Relaxed structures from a DFT study of atomic O adsorbed on hydroxylated wurtzite ZnO(10-10), with 3.0 terminal OH, 3.0 bridging OH and 3.0 H2O per nm²

They can include metastable forms and reference structures, such as a clean host or a free molecule. Learned potentials proposed many of the starting structures, and made any amorphous part.

A slab (H32O81Zn64), relaxed in r2SCAN+rVV10 with the first 88 atoms held:
177
Lattice="12.9027 0 0 0 10.3924 0 0 0 31" pbc="T T F"
H 1.854 4.167 5.003
H 8.318 4.17 5.008
H 1.847 9.373 5
H 8.319 9.37 5.009
H 6.069 4.037 5.57
H 12.515 4.037 5.569
H 6.075 9.238 5.571
H 12.517 9.236 5.568
O 1.286 4.003 5.761
O 5.088 4.026 5.765
O 7.744 4.007 5.762
O 11.533 4.026 5.764
O 1.282 9.206 5.76
O 5.092 9.226 5.764
O 7.747 9.205 5.763
O 11.533 9.224 5.76
H 4.942 3.122 6.176
H 11.389 3.121 6.174
H 4.946 8.321 6.171
H 11.388 8.32 6.169
H 1.544 2.453 6.562
H 7.999 2.456 6.565
H 1.546 7.647 6.561
H 8.002 7.651 6.565
O 4.84 1.925 7.349
O 11.291 1.925 7.347
Zn 1.596 5.087 7.326
Zn 8.048 5.091 7.327
O 4.841 7.121 7.347
O 11.292 7.121 7.347
Zn 1.595 10.286 7.326
Zn 8.048 10.287 7.33
Zn 4.858 0.016 7.388
Zn 11.307 0.016 7.384
O 1.598 1.899 7.387
O 8.049 1.902 7.389
Zn 4.857 5.213 7.388
Zn 11.308 5.212 7.388
O 1.599 7.095 7.386
O 8.051 7.097 7.39
Zn 3.285 2.573 8.286
Zn 6.37 2.577 8.334
Zn 9.738 2.574 8.288
Zn 12.822 2.575 8.333
O 3.223 4.545 8.29
O 9.675 4.546 8.292
Zn 3.287 7.769 8.285
Zn 6.372 7.772 8.333
Zn 9.739 7.77 8.288
Zn 12.823 7.772 8.332
O 3.223 9.742 8.289
O 9.676 9.742 8.292
O 0.008 4.541 8.365
O 6.46 4.542 8.366
O 0.007 9.737 8.365
O 6.46 9.737 8.367
O 3.217 1.942 10.145
O 9.669 1.943 10.146
O 3.217 7.139 10.144
O 9.669 7.139 10.147
O 0 1.941 10.18
O 6.451 1.942 10.181
Zn 0.002 5.164 10.217
Zn 3.221 5.161 10.169
Zn 6.453 5.164 10.218
Zn 9.673 5.161 10.171
O 0 7.138 10.18
O 6.451 7.138 10.181
Zn 0.001 10.359 10.217
Zn 3.221 10.357 10.169
Zn 6.452 10.36 10.218
Zn 9.673 10.357 10.171
Zn 1.617 2.58 11.08
Zn 4.825 2.575 11.082
Zn 8.068 2.58 11.08
Zn 11.278 2.576 11.082
O 1.624 4.546 11.136
O 4.824 4.545 11.131
O 8.075 4.546 11.136
O 11.277 4.545 11.132
Zn 1.617 7.777 11.079
Zn 4.826 7.771 11.081
Zn 8.068 7.777 11.08
Zn 11.279 7.772 11.082
O 1.623 9.742 11.136
O 4.824 9.74 11.131
O 8.075 9.743 11.136
O 11.276 9.74 11.132
O 11.275 1.957 12.945
O 1.613 1.963 12.955
O 4.846 1.963 12.969
O 8.038 1.964 12.953
Zn 1.618 5.189 12.992
Zn 4.836 5.181 12.987
Zn 8.053 5.191 12.989
Zn 11.29 5.188 12.982
O 1.605 7.157 12.951
O 4.84 7.154 12.956
O 8.045 7.159 12.953
O 11.293 7.156 12.955
Zn 1.613 10.381 12.993
Zn 4.841 10.38 12.987
Zn 8.056 10.387 12.985
Zn 11.292 10.376 12.985
Zn 3.227 2.566 13.901
Zn 6.45 2.585 13.934
Zn 9.657 2.591 13.864
Zn 12.89 2.581 13.865
O 3.224 4.54 13.915
O 0.002 4.557 13.918
O 6.451 4.561 13.937
O 9.669 4.562 13.904
Zn 0.002 7.782 13.909
Zn 3.218 7.796 13.878
Zn 6.444 7.772 13.918
Zn 9.668 7.776 13.873
O 9.668 9.748 13.893
O 3.23 9.769 13.913
O 6.456 9.752 13.927
O 12.901 9.755 13.912
O 12.874 1.942 15.729
O 9.653 1.957 15.709
Zn 3.312 5.219 15.749
Zn 9.746 5.202 15.75
O 3.219 7.17 15.721
O 9.662 7.166 15.726
Zn 9.753 10.387 15.729
O 3.197 1.952 15.784
O 6.454 1.971 15.818
Zn 6.382 5.186 15.799
Zn 12.824 5.225 15.768
O 6.447 7.161 15.799
O 12.892 7.179 15.785
Zn 0.01 10.332 15.802
Zn 3.226 10.338 15.802
Zn 6.392 10.389 15.776
Zn 1.573 2.58 16.59
Zn 11.26 2.642 16.622
Zn 4.817 2.63 16.728
O 4.829 4.535 16.744
O 8.073 4.514 16.701
O 11.287 4.543 16.719
O 1.613 4.552 16.665
Zn 4.814 7.836 16.703
Zn 11.271 7.842 16.699
O 1.616 9.739 16.73
O 4.844 9.748 16.728
O 8.077 9.72 16.694
O 11.287 9.757 16.72
Zn 8.088 2.503 16.788
Zn 8.072 7.712 16.761
Zn 1.622 7.795 16.758
H 1.659 5.12 17.49
H 8.124 5.072 17.522
H 8.161 10.269 17.517
H 4.804 0.464 17.82
H 11.269 0.485 17.773
H 4.723 5.751 17.927
H 11.186 5.751 17.914
H 1.778 0.063 17.951
O 4.705 1.36 18.313
O 8.528 1.444 18.337
O 11.226 1.398 18.256
O 1.913 6.607 18.273
O 8.382 6.629 18.326
O 4.561 6.654 18.325
O 11.034 6.653 18.319
H 10.274 1.45 18.547
O 1.188 1.875 18.5
H 3.57 6.658 18.489
H 10.051 6.662 18.51
H 3.807 1.295 18.695
H 0.258 1.623 18.686
O 1.951 0.675 18.814
H 1.361 6.766 19.043
H 7.973 1.582 19.109
H 7.817 6.794 19.085
